Relaxed structures: Cmce Ga(001) on Fm-3m TiN(100)

5 cells of Ga(001) on 9 of TiN(100), with [1-10] along [001]; the film is strained by −0.6% and −3.9% in the plane and +2.6% along its normal. The learned potential PET-MAD placed the film on the substrate, for up to three pairs of terminations. DFT then relaxed up to 6 Å on each side of the interface, with the rest of the substrate held and the rest of the film rigid, and the same atoms of each slab alone.

The interface (Ga60N54Ti54), relaxed in r2SCAN+rVV10:
168
Lattice="2.9929 2.9929 0 -14.9645 11.9716 0 0 0 38.4" pbc="T T F"
N 0.001 0 6.736
N -2.991 2.993 6.736
N 0.001 2.993 6.736
N -5.984 5.985 6.736
N -2.991 5.985 6.736
N -8.977 8.978 6.736
N -5.984 8.978 6.736
N -11.97 11.971 6.736
N -8.977 11.971 6.736
Ti -1.496 1.494 6.918
Ti 1.497 1.494 6.918
Ti -4.489 4.487 6.918
Ti -1.496 4.487 6.918
Ti -7.482 7.48 6.918
Ti -4.489 7.48 6.918
Ti -10.475 10.473 6.918
Ti -7.482 10.473 6.918
Ti -10.475 13.466 6.918
N -1.497 1.495 8.899
N 1.496 1.495 8.899
Ti -2.995 2.991 8.919
Ti -0.002 2.991 8.919
Ti 2.991 2.991 8.919
N -4.49 4.488 8.899
N -1.497 4.488 8.899
Ti -5.988 5.984 8.919
Ti -2.995 5.984 8.919
N -7.482 7.481 8.899
N -4.49 7.481 8.899
Ti -8.981 8.977 8.919
Ti -5.988 8.977 8.919
N -10.475 10.473 8.899
N -7.482 10.473 8.899
Ti -11.974 11.97 8.919
Ti -8.981 11.97 8.919
N -10.475 13.466 8.899
Ti -1.499 1.496 10.999
Ti 1.494 1.496 10.999
N -2.993 2.992 11.029
N 0 2.992 11.029
N 2.992 2.992 11.029
Ti -4.492 4.489 10.999
Ti -1.499 4.489 10.999
N -5.986 5.984 11.029
N -2.993 5.984 11.029
Ti -7.485 7.482 10.999
Ti -4.492 7.482 10.999
N -8.979 8.977 11.029
N -5.986 8.977 11.029
Ti -10.478 10.475 10.999
Ti -7.485 10.475 10.999
N -11.972 11.97 11.029
N -8.979 11.97 11.029
Ti -10.478 13.468 10.999
N -1.498 1.495 13.101
N 1.494 1.495 13.111
Ti -2.995 2.992 13.142
Ti -0.002 2.992 13.143
Ti 2.991 2.992 13.141
N -4.492 4.489 13.106
N -1.499 4.489 13.102
Ti -5.988 5.986 13.148
Ti -2.995 5.985 13.148
N -7.486 7.481 13.108
N -4.491 7.481 13.115
Ti -8.986 8.978 13.146
N -10.479 10.473 13.109
N -7.487 10.475 13.115
Ti -11.975 11.97 13.149
N -10.478 13.466 13.108
Ti -5.99 8.977 13.156
Ti -8.983 11.97 13.15
Ti -1.504 1.5 15.215
Ti -4.492 4.487 15.229
Ti -1.501 4.492 15.215
Ti -7.488 7.48 15.232
Ti -4.481 7.473 15.238
Ti -10.49 10.476 15.231
Ti -7.503 10.481 15.239
Ti -13.462 13.462 15.229
Ti -10.477 13.464 15.234
N -2.998 2.995 15.266
N -0.003 2.993 15.258
N 2.989 2.994 15.261
N -5.986 5.982 15.274
N -2.993 5.982 15.265
N -8.991 8.976 15.274
N -5.994 8.978 15.269
N -11.974 11.97 15.282
N -8.992 11.971 15.265
N -1.511 1.501 17.291
N 1.501 1.504 17.336
Ti -3 2.998 17.313
Ti -0.043 3.026 17.282
N -4.489 4.483 17.337
Ti -2.951 5.947 17.32
Ti -5.981 5.984 17.324
N -7.485 7.482 17.314
Ti -9 8.975 17.338
Ti -6.001 8.985 17.268
N -10.496 10.466 17.349
Ti -14.956 11.969 17.285
Ti -11.956 11.957 17.343
Ti -9.011 11.986 17.32
N -1.496 4.475 17.357
N -4.479 7.484 17.36
N -7.506 10.461 17.366
N -10.491 13.484 17.353
Ga 1.311 1.755 19.483
Ga -4.326 7.299 19.494
Ga -7.821 10.712 19.632
Ga -1.198 1.261 19.728
Ga -8.352 8.28 20.098
Ga -9.741 12.369 20.119
Ga -3.085 2.852 20.231
Ga -6.588 6.547 20.162
Ga -2.854 5.356 20.297
Ga -12.385 11.804 20.406
Ga 0.176 0.329 21.974
Ga -6.6 10.002 22.035
Ga -1.155 4.467 22.105
Ga -5.176 5.688 22.101
Ga -10.64 11.087 22.165
Ga -1.636 2.1 22.583
Ga -7.006 7.628 22.62
Ga -8.252 11.806 22.721
Ga -2.793 6.44 22.813
Ga -12.358 13.053 22.803
Ga 0.504 1.74 24.285
Ga -0.667 5.912 24.333
Ga -4.896 7.126 24.322
Ga -9.05 8.304 24.346
Ga -10.258 12.515 24.363
Ga 1.028 3.988 25.131
Ga -3.162 5.185 25.131
Ga -7.353 6.382 25.131
Ga -8.55 10.572 25.131
Ga -12.74 11.769 25.131
Ga 0.13 0.399 26.653
Ga -1.067 4.589 26.653
Ga -5.257 5.787 26.653
Ga -6.454 9.977 26.653
Ga -10.645 11.174 26.653
Ga -1.581 2.322 27.406
Ga -2.778 6.512 27.406
Ga -6.968 7.709 27.406
Ga -8.165 11.899 27.406
Ga -12.355 13.096 27.406
Ga 0.435 1.59 29.069
Ga -0.762 5.78 29.069
Ga -4.952 6.977 29.069
Ga -9.142 8.174 29.069
Ga -10.339 12.364 29.069
Ga 0.959 3.914 29.65
Ga -3.231 5.111 29.65
Ga -7.421 6.309 29.65
Ga -8.618 10.499 29.65
Ga -12.808 11.696 29.65
Ga -0.871 2.329 31.653
Ga -0.395 4.757 31.707
Ga -4.585 5.954 31.707
Ga -2.068 6.519 31.653
Ga -8.775 7.151 31.707
Ga -6.258 7.717 31.653
Ga -10.448 8.914 31.653
Ga -9.972 11.341 31.707
Ga -14.162 12.538 31.707
Ga -11.646 13.104 31.653

The strained slab of Cmce Ga(001) alone (Ga60), relaxed in r2SCAN+rVV10:
60
Lattice="2.9929 2.9929 0 -14.9645 11.9716 0 0 0 25.6" pbc="T T F"
Ga -1.317 1.159 6.989
Ga 1.194 1.731 7.006
Ga -2.998 2.929 7.007
Ga -2.515 5.348 6.99
Ga -6.704 6.547 6.987
Ga -4.195 7.12 7.003
Ga -8.386 8.314 7.008
Ga -7.905 10.734 6.992
Ga -12.089 11.934 6.987
Ga -9.581 12.508 7.001
Ga 0.047 0.296 9.02
Ga -1.151 4.487 9.021
Ga -5.339 5.684 9.018
Ga -6.538 9.873 9.022
Ga -10.724 11.071 9.018
Ga -1.667 2.168 9.613
Ga -2.864 6.359 9.613
Ga -7.055 7.554 9.613
Ga -8.25 11.747 9.614
Ga -12.441 12.941 9.611
Ga 0.489 1.727 11.249
Ga -0.708 5.918 11.249
Ga -4.898 7.115 11.249
Ga -9.088 8.312 11.249
Ga -10.286 12.502 11.248
Ga 1.003 3.983 12.044
Ga -3.187 5.18 12.044
Ga -7.377 6.378 12.044
Ga -8.574 10.568 12.044
Ga -12.764 11.765 12.044
Ga 0.105 0.395 13.565
Ga -1.092 4.585 13.565
Ga -5.282 5.782 13.565
Ga -6.479 9.972 13.565
Ga -10.669 11.169 13.565
Ga -1.606 2.317 14.319
Ga -2.803 6.508 14.319
Ga -6.993 7.705 14.319
Ga -8.19 11.895 14.319
Ga -12.38 13.092 14.319
Ga 0.411 1.585 15.982
Ga -0.787 5.775 15.982
Ga -4.977 6.972 15.982
Ga -9.167 8.169 15.982
Ga -10.364 12.36 15.982
Ga 0.934 3.91 16.562
Ga -3.256 5.107 16.562
Ga -7.446 6.304 16.562
Ga -8.643 10.494 16.562
Ga -12.833 11.691 16.562
Ga -0.896 2.325 18.565
Ga -0.42 4.753 18.62
Ga -4.61 5.95 18.62
Ga -2.093 6.515 18.565
Ga -8.8 7.147 18.62
Ga -6.283 7.712 18.565
Ga -10.473 8.909 18.565
Ga -9.997 11.337 18.62
Ga -14.187 12.534 18.62
Ga -11.67 13.099 18.565
